Relaxed structures: P63mc GaN(10-10) on R-3 CaSnO3(01-12)

4 cells of GaN(10-10) on 2 of CaSnO3(01-12), with [1-21-3] along [01-1-1]; the film is strained by +3.1% and −2.9% in the plane and +0.2% along its normal. The learned potential PET-MAD placed the film on the substrate, for up to three pairs of terminations. DFT then relaxed up to 6 Å on each side of the interface, with the rest of the substrate held and the rest of the film rigid, and the same atoms of each slab alone.

The interface (20 Ca, 56 Ga, 56 N, 60 O and 20 Sn atoms), relaxed in r2SCAN+rVV10:
212
Lattice="0 5.9958 0 -11.0071 0 0 0 0 51.2" pbc="T T F"
O -10.389 4.533 6.507
O -4.886 4.533 6.507
O -9.319 1.416 6.782
O -3.816 1.416 6.782
Ca -8.402 3.558 6.787
Ca -2.899 3.558 6.787
Sn -10.964 0.306 7.158
Sn -5.46 0.306 7.158
O -6.665 1.908 7.582
O -1.162 1.908 7.582
O -7.205 5.287 7.84
O -1.701 5.287 7.84
Sn -8.279 0.902 8.54
Sn -2.775 0.902 8.54
Ca -5.545 3.626 8.654
Ca -0.041 3.626 8.654
O -10.053 5.937 8.969
O -4.55 5.937 8.969
O -8.903 2.862 9.089
O -3.399 2.862 9.089
O -7.576 0.979 10.477
O -2.072 0.979 10.477
O -6.46 3.858 10.757
O -0.956 3.858 10.757
Ca -5.524 0.103 10.96
Ca -0.021 0.103 10.96
Sn -8.258 2.901 11.038
Sn -2.754 2.901 11.038
O -9.379 4.468 11.735
O -3.876 4.468 11.735
O -9.883 1.834 11.91
O -4.379 1.834 11.91
Sn -5.504 3.411 12.597
Sn 0 3.411 12.597
Ca -8.255 0.2 12.73
Ca -2.752 0.2 12.73
O -7.294 2.445 12.889
O -1.79 2.445 12.889
O -6.17 5.351 13.147
O -0.666 5.351 13.147
O -10.341 3.477 14.54
O -4.838 3.477 14.54
O -9.217 0.387 14.798
O -3.713 0.387 14.798
Ca -8.255 2.633 14.957
Ca -2.752 2.633 14.957
Sn -5.504 5.417 15.09
Sn 0 5.417 15.09
O -6.628 0.999 15.777
O -1.124 0.999 15.777
O -7.131 4.36 15.952
O -1.628 4.36 15.952
Sn -8.255 5.937 16.639
Sn -2.752 5.937 16.639
Ca -5.504 2.726 16.772
Ca 0 2.726 16.772
O -10.046 4.971 16.93
O -4.542 4.971 16.93
O -8.921 1.881 17.189
O -3.418 1.881 17.189
O -7.589 0.007 18.581
O -2.086 0.007 18.581
O -6.465 2.913 18.84
O -0.962 2.913 18.84
Ca -5.504 5.158 18.999
Ca 0 5.158 18.999
Sn -8.255 1.947 19.132
Sn -2.752 1.947 19.132
O -9.379 3.524 19.819
O -3.876 3.524 19.819
O -9.883 0.89 19.994
O -4.379 0.89 19.994
Sn -5.497 2.44 20.603
Sn -0.028 2.485 20.725
O -7.296 1.464 20.874
Ca -8.203 5.243 20.862
Ca -2.776 5.288 20.857
O -1.809 1.54 21.051
O -6.162 4.342 21.102
O -0.707 4.401 21.373
O -4.946 2.441 22.512
O -10.307 2.631 22.734
Ca -8.226 1.654 22.809
O -3.712 5.39 22.914
Sn -5.481 4.377 23.043
O -6.981 5.782 23.148
Ca -3.038 1.673 23.339
O -9.66 5.745 23.33
Sn -0.237 4.407 23.381
O -7.216 3.24 23.926
O -1.357 5.958 24.159
O -1.62 3.282 24.401
Sn -8.227 4.841 24.498
O -4.571 3.739 24.763
Ca -10.865 1.5 24.864
Sn -2.99 4.921 24.974
O -9.861 3.921 25.321
O -3.946 0.785 25.391
Ca -5.948 1.974 25.365
O -7.208 5.903 25.759
N -2.943 4.929 27.142
N -0.26 0.619 27.155
N -8.498 2.048 27.213
Ga -9.5 3.629 27.25
Ga -3.967 0.593 27.272
N -5.809 3.469 27.306
Ga -6.757 5.107 27.367
Ga -1.253 2.118 27.601
Ga -1.256 5.223 28.045
N -5.708 0.534 28.146
Ga -9.518 0.72 28.065
N -0.229 3.58 28.143
Ga -4.098 3.656 28.077
N -3.025 2.003 28.172
Ga -6.862 2.186 28.201
N -8.543 5.023 28.171
N -4.356 4.267 29.95
N -1.626 5.767 29.927
N -9.887 1.274 29.959
Ga -2.685 1.419 30.031
N -7.146 2.769 30.034
Ga -10.891 2.947 30.012
Ga -8.187 4.431 29.989
Ga -5.408 5.929 29.98
N -4.385 1.276 30.921
Ga -8.188 1.426 30.908
N -1.617 2.771 30.899
Ga -5.424 2.953 30.896
N -9.887 4.288 30.925
Ga -2.666 4.44 30.884
N -7.124 5.765 30.901
Ga -10.934 5.95 30.885
N -0.249 0.522 32.727
Ga -4.046 0.688 32.733
N -8.504 2.021 32.727
Ga -1.294 2.187 32.733
N -5.752 3.52 32.727
Ga -9.55 3.686 32.733
N -3.001 5.019 32.727
Ga -6.798 5.185 32.733
N -5.753 0.521 33.668
Ga -9.549 0.689 33.661
N -3.001 2.02 33.668
Ga -6.797 2.188 33.661
N -0.249 3.519 33.668
Ga -4.046 3.687 33.661
N -8.505 5.018 33.668
Ga -1.294 5.186 33.661
N -9.88 1.271 35.49
Ga -2.67 1.438 35.496
N -7.128 2.77 35.49
Ga -10.925 2.937 35.496
N -4.377 4.269 35.49
Ga -8.174 4.436 35.496
N -1.625 5.768 35.49
Ga -5.422 5.935 35.496
N -4.377 1.27 36.431
Ga -8.173 1.438 36.424
N -1.625 2.77 36.431
Ga -5.422 2.937 36.424
N -9.881 4.268 36.431
Ga -2.67 4.436 36.424
N -7.129 5.767 36.431
Ga -10.925 5.935 36.424
N -0.249 0.522 38.252
Ga -4.046 0.688 38.259
N -8.504 2.021 38.252
Ga -1.294 2.187 38.259
N -5.752 3.52 38.252
Ga -9.55 3.686 38.259
N -3.001 5.019 38.252
Ga -6.798 5.185 38.259
N -5.753 0.521 39.194
Ga -9.549 0.689 39.187
N -3.001 2.02 39.194
Ga -6.797 2.188 39.187
N -0.249 3.519 39.194
Ga -4.046 3.687 39.187
N -8.505 5.018 39.194
Ga -1.294 5.186 39.187
N -9.883 1.279 41.016
Ga -2.681 1.449 41.032
N -7.132 2.778 41.016
Ga -10.937 2.948 41.032
N -4.38 4.277 41.016
Ga -8.185 4.447 41.032
N -1.628 5.776 41.016
Ga -5.433 5.946 41.032
Ga -8.164 1.422 41.896
Ga -5.412 2.921 41.896
Ga -2.661 4.42 41.896
Ga -10.916 5.919 41.896
N -4.378 1.265 41.954
N -1.627 2.764 41.954
N -9.882 4.263 41.954
N -7.13 5.762 41.954
N -0.256 0.547 43.791
N -8.512 2.046 43.791
N -5.76 3.545 43.791
N -3.008 5.044 43.791
Ga -4.064 0.702 43.869
Ga -1.312 2.201 43.869
Ga -9.567 3.7 43.869
Ga -6.815 5.199 43.869
Ga -9.468 0.54 44.413
Ga -6.716 2.039 44.413
Ga -3.964 3.538 44.413
Ga -1.212 5.036 44.413
N -5.759 0.524 44.684
N -3.007 2.023 44.684
N -0.256 3.522 44.684
N -8.511 5.021 44.684

The strained slab of P63mc GaN(10-10) alone (56 Ga and 56 N atoms), relaxed in r2SCAN+rVV10:
112
Lattice="0 5.9958 0 -11.0071 0 0 0 0 30.72" pbc="T T F"
N -0.243 0.52 6.643
N -8.498 2.019 6.643
N -5.747 3.518 6.643
N -2.995 5.016 6.643
Ga -3.945 0.54 6.899
Ga -1.193 2.039 6.899
Ga -9.448 3.538 6.899
Ga -6.697 5.037 6.899
Ga -9.554 0.697 7.447
Ga -6.802 2.196 7.447
Ga -4.051 3.695 7.447
Ga -1.299 5.194 7.447
N -5.741 0.544 7.53
N -2.989 2.043 7.53
N -0.237 3.543 7.53
N -8.493 5.041 7.53
N -9.868 1.26 9.37
Ga -2.646 1.416 9.419
N -7.117 2.759 9.37
Ga -10.902 2.915 9.419
N -4.365 4.258 9.37
Ga -8.15 4.414 9.419
N -1.613 5.757 9.37
Ga -5.398 5.913 9.419
N -4.365 1.272 10.304
Ga -8.171 1.443 10.285
N -1.613 2.771 10.304
Ga -5.42 2.942 10.285
N -9.869 4.27 10.304
Ga -2.668 4.441 10.285
N -7.117 5.769 10.304
Ga -10.923 5.94 10.285
N -0.236 0.514 12.126
Ga -4.033 0.681 12.132
N -8.491 2.013 12.126
Ga -1.281 2.18 12.132
N -5.739 3.512 12.126
Ga -9.536 3.679 12.132
N -2.987 5.011 12.126
Ga -6.785 5.178 12.132
N -5.74 0.514 13.067
Ga -9.536 0.681 13.06
N -2.988 2.013 13.067
Ga -6.784 2.18 13.06
N -0.236 3.512 13.067
Ga -4.033 3.679 13.06
N -8.492 5.011 13.067
Ga -1.281 5.178 13.06
N -9.867 1.264 14.889
Ga -2.657 1.431 14.895
N -7.115 2.763 14.889
Ga -10.912 2.929 14.895
N -4.363 4.262 14.889
Ga -8.161 4.428 14.895
N -1.612 5.761 14.889
Ga -5.409 5.927 14.895
N -4.364 1.263 15.829
Ga -8.16 1.431 15.823
N -1.612 2.762 15.829
Ga -5.409 2.93 15.823
N -9.868 4.261 15.829
Ga -2.657 4.429 15.823
N -7.116 5.76 15.829
Ga -10.912 5.928 15.823
N -0.236 0.514 17.651
Ga -4.033 0.681 17.657
N -8.491 2.013 17.651
Ga -1.281 2.18 17.657
N -5.739 3.512 17.651
Ga -9.536 3.679 17.657
N -2.987 5.011 17.651
Ga -6.785 5.178 17.657
N -5.74 0.514 18.592
Ga -9.536 0.681 18.586
N -2.988 2.013 18.592
Ga -6.784 2.18 18.586
N -0.236 3.512 18.592
Ga -4.033 3.679 18.586
N -8.492 5.011 18.592
Ga -1.281 5.178 18.586
N -9.87 1.272 20.415
Ga -2.668 1.442 20.43
N -7.118 2.771 20.415
Ga -10.923 2.941 20.43
N -4.367 4.27 20.415
Ga -8.172 4.44 20.43
N -1.615 5.769 20.415
Ga -5.42 5.939 20.43
Ga -8.151 1.415 21.295
Ga -5.399 2.913 21.295
Ga -2.648 4.412 21.295
Ga -10.903 5.911 21.295
N -4.365 1.258 21.353
N -1.613 2.757 21.353
N -9.869 4.256 21.353
N -7.117 5.755 21.353
N -0.243 0.54 23.19
N -8.499 2.039 23.19
N -5.747 3.538 23.19
N -2.995 5.037 23.19
Ga -4.05 0.695 23.268
Ga -1.299 2.194 23.268
Ga -9.554 3.693 23.268
Ga -6.802 5.192 23.268
Ga -9.454 0.532 23.812
Ga -6.703 2.031 23.812
Ga -3.951 3.53 23.812
Ga -1.199 5.029 23.812
N -5.746 0.517 24.082
N -2.994 2.016 24.082
N -0.242 3.515 24.082
N -8.498 5.014 24.082
